Relaxed structures from a DFT study of a Si dangling bond (backed by two Si and one O) near the interface of HfO2 on Si(001)

They can include metastable forms and reference structures, such as a clean host or a free molecule. Learned potentials proposed many of the starting structures, and made any amorphous part.

A reaction's end (H5Hf39O90Si104, charge +1), relaxed in HSE06 under constraints:
238
Lattice="10.8885 0 0 0 10.8885 0 -0.3885 -0.5417 31.6355" pbc="T T T"
O 1.321 9.348 0.187
O 1.182 4.134 0.302
Si 7.631 8.384 0.396
Si 0.158 10.481 0.413
Si 5.357 10.708 0.44
Si 2.402 3.07 0.553
Si 5.826 4.966 0.74
Si 10.867 5.183 0.663
Si 2.382 8.219 0.707
Si 7.438 3.177 0.763
Si 1.232 1.312 1.686
Si 9.32 9.477 1.699
Si 6.528 1.331 1.856
Si 9.299 4.025 1.934
Si 3.969 4.1 1.937
Si 6.689 6.793 1.902
Si 3.922 9.5 1.888
Si 1.133 6.74 1.98
Si 8.007 -0.025 3.113
Si 10.721 2.598 3.145
Si 2.543 0.013 3.179
Si 5.274 8.119 3.229
Si 10.616 8.147 3.201
Si 5.208 2.65 3.286
Si 2.581 5.437 3.275
Si 8.044 5.469 3.295
Si 9.348 1.299 4.536
Si 1.184 4.009 4.525
Si 1.148 9.517 4.513
Si 6.658 9.509 4.522
Si 3.865 1.309 4.628
Si 6.621 4.058 4.565
Si 3.905 6.8 4.62
Si 9.374 6.8 4.653
Si 5.282 -0.052 5.908
Si 10.69 -0.045 5.912
Si 2.514 2.688 5.945
Si 7.996 2.682 5.893
Si 5.261 5.407 5.94
Si 10.75 5.391 5.917
Si 2.507 8.162 5.908
Si 7.976 8.162 5.936
Si 1.152 1.322 7.274
Si 6.631 1.323 7.267
Si 3.891 4.047 7.296
Si 9.36 4.043 7.251
Si 1.194 6.766 7.29
Si 6.622 6.786 7.274
Si 3.899 9.491 7.258
Si 9.341 9.498 7.299
Si 2.537 -0.034 8.597
Si 7.976 -0.033 8.65
Si 5.265 2.675 8.631
Si 10.701 2.692 8.627
Si 8.003 5.418 8.588
Si 5.24 8.123 8.623
Si 10.699 8.121 8.638
Si 2.547 5.412 8.663
Si 6.645 4.072 9.942
Si 3.877 1.31 9.975
Si 9.348 1.34 9.986
Si 1.169 4.038 10.007
Si 9.342 6.747 9.99
Si 3.918 6.768 10.016
Si 1.198 9.492 9.963
Si 6.586 9.484 9.988
Si 5.205 -0.053 11.347
Si 10.738 -0.019 11.306
Si 8.004 2.743 11.307
Si 5.295 5.385 11.342
Si 2.543 8.14 11.338
Si 7.929 8.079 11.317
Si 2.534 2.663 11.354
Si 10.712 5.408 11.37
Si 9.349 9.463 12.549
Si 6.573 1.409 12.577
Si 1.183 1.313 12.745
Si 3.92 4.026 12.683
Si 9.35 4.054 12.744
Si 1.227 6.759 12.7
Si 6.608 6.727 12.758
Si 3.861 9.471 12.758
Si 7.95 -0.004 13.754
Si 10.672 8.129 13.94
Si 2.511 -0.047 14.148
Si -0.115 2.747 14.102
Si 5.244 2.655 14.082
Si 2.627 5.399 14.061
Si 8.005 5.393 14.143
Si 5.195 8.06 14.099
Si 6.656 9.555 15.123
Si 9.312 1.26 15.193
Si 9.452 6.764 15.409
Si 1.096 9.41 15.404
Si 3.915 1.289 15.515
Si 1.291 4.094 15.488
Si 6.518 4.129 15.518
Si 3.891 6.715 15.597
Si 7.476 2.175 16.254
Si 8.087 8.334 16.434
Si 1.965 7.612 16.629
Si 10.312 10.57 16.573
Si 5.478 -0.06 16.684
Si 0.323 5.859 16.713
Si 2.873 2.944 16.849
O 6.61 1.133 17.134
Si 5.067 5.218 17.107
O 9.149 9.484 17.187
O 6.949 7.662 17.329
O 3.994 3.999 17.505
H 8.672 3.886 17.807
O 4.983 9.921 17.949
O 10.559 0.421 18.011
H 2.186 8.035 18.028
O 2.288 2.272 18.203
O -0.016 5.419 18.224
H 8.709 3.276 18.251
O 5.678 5.758 18.51
Hf 5.965 7.999 19.059
Hf 9.214 10.239 19.323
O 7.716 8.976 19.408
Hf 0.998 1.404 19.47
O 1.668 10.306 19.538
O 3.901 7.909 19.579
Hf 3.674 10.018 19.724
O 10.564 2.837 19.783
O 8.075 0.922 19.864
O 4.354 1.075 19.947
O 8.58 6.135 19.858
Hf 10.122 4.859 19.987
O 5.996 3.028 20.059
Hf 3.974 3.18 20.284
O 10.106 8.754 20.312
O 2.505 4.568 20.503
Hf 6.847 4.947 20.505
O 5.495 9.723 20.613
O 8.53 3.784 20.723
O 6.525 7.11 20.739
O 10.479 0.381 20.774
Hf 6.258 0.873 20.806
O 2.104 1.993 21.057
O 4.83 5.064 21.092
Hf 3.339 6.627 21.157
Hf 8.385 7.854 21.179
Hf 9.217 2.003 21.413
Hf 0.853 9.586 21.485
O 0.359 5.291 21.551
O 1.525 7.658 21.587
O 2.945 10.081 21.632
O 7.629 9.916 21.88
O 7.315 1.919 22.214
O 4.058 2.885 22.282
Hf 1.667 3.828 22.305
O 4.428 7.684 22.333
O 9.147 6.369 22.425
O 6.911 4.94 22.535
O -0.209 2.832 22.561
O 5.233 0.455 22.656
Hf 3.186 0.861 22.771
Hf 5.703 9.122 22.782
O 3.041 5.457 22.948
O 10.198 8.755 22.857
Hf 0.167 6.783 23.014
O 7.43 7.982 23.237
O 1.097 -0.215 23.255
Hf 5.019 4.555 23.266
O 9.259 0.773 23.394
O 2.044 2.275 23.685
Hf 8.627 9.774 23.725
Hf 7.858 6.027 24.043
Hf 0.221 1.496 24.105
Hf 6.766 1.5 24.131
O 0.873 5.061 24.072
O 5.957 3.253 24.445
O 1.637 7.749 24.355
O 6.697 10.366 24.426
O 3.31 -0.249 24.509
O 5.757 6.013 24.534
O 9.941 6.666 24.849
O 4.989 8.606 24.77
Hf 2.617 6.019 24.971
O 3.678 4.279 25.103
O 8.56 4.436 25.239
Hf 1.664 9.59 25.291
O 5.133 1.332 25.619
O 0.265 2.876 25.556
O 8.88 9.628 25.71
O 0.74 0.418 25.799
O 7.997 1.528 25.771
Hf 10.53 4.818 25.788
O 7.67 7.072 25.849
Hf 4.781 10.277 25.927
Hf 5.695 7.269 26.123
Hf 4.408 3.019 26.407
O 3.673 6.855 26.499
O 1.425 5.688 26.565
Hf 9.43 7.787 26.585
O 0.359 8.731 26.743
O 3.057 9.508 26.803
Hf 7.825 3.298 26.881
O 5.965 4.191 26.922
O 6.235 9.199 27.064
Hf 8.037 -0.129 27.328
Hf 0.508 1.841 27.375
O 2.539 2.709 27.351
O 9.804 3.404 27.373
O 9.912 6.007 27.523
O 9.844 0.512 27.873
O 4.517 0.313 27.966
O 7.124 1.698 28.036
Hf 2.369 6.683 28.143
O 6.138 6.736 28.129
O 8.923 8.921 28.219
O 1.452 0.233 28.562
O 3.706 5.289 28.683
Hf -0.052 9.739 28.707
O 4.759 2.948 28.781
O 7.847 4.326 28.758
Hf 3.135 9.944 28.836
Hf 5.878 4.889 28.905
Hf 10.127 4.643 29.037
O 1.654 8.477 29.01
O 0.563 2.994 29.094
O 6.952 -0.447 29.198
Hf 2.537 3.627 29.169
O 1.236 5.378 29.197
O 4.373 8.431 29.24
Hf 6.357 8.484 29.195
Hf 5.663 1.164 29.292
O 7.479 7.365 30.507
O 10.225 10.252 30.532
O 4.436 -0.039 30.656
O 2.78 2.439 30.761
O 5.368 4.846 30.818
H 7.262 2.297 30.919
O 9.79 5.12 30.927
H 2.646 7.002 31.188
O 6.081 9.018 31.598
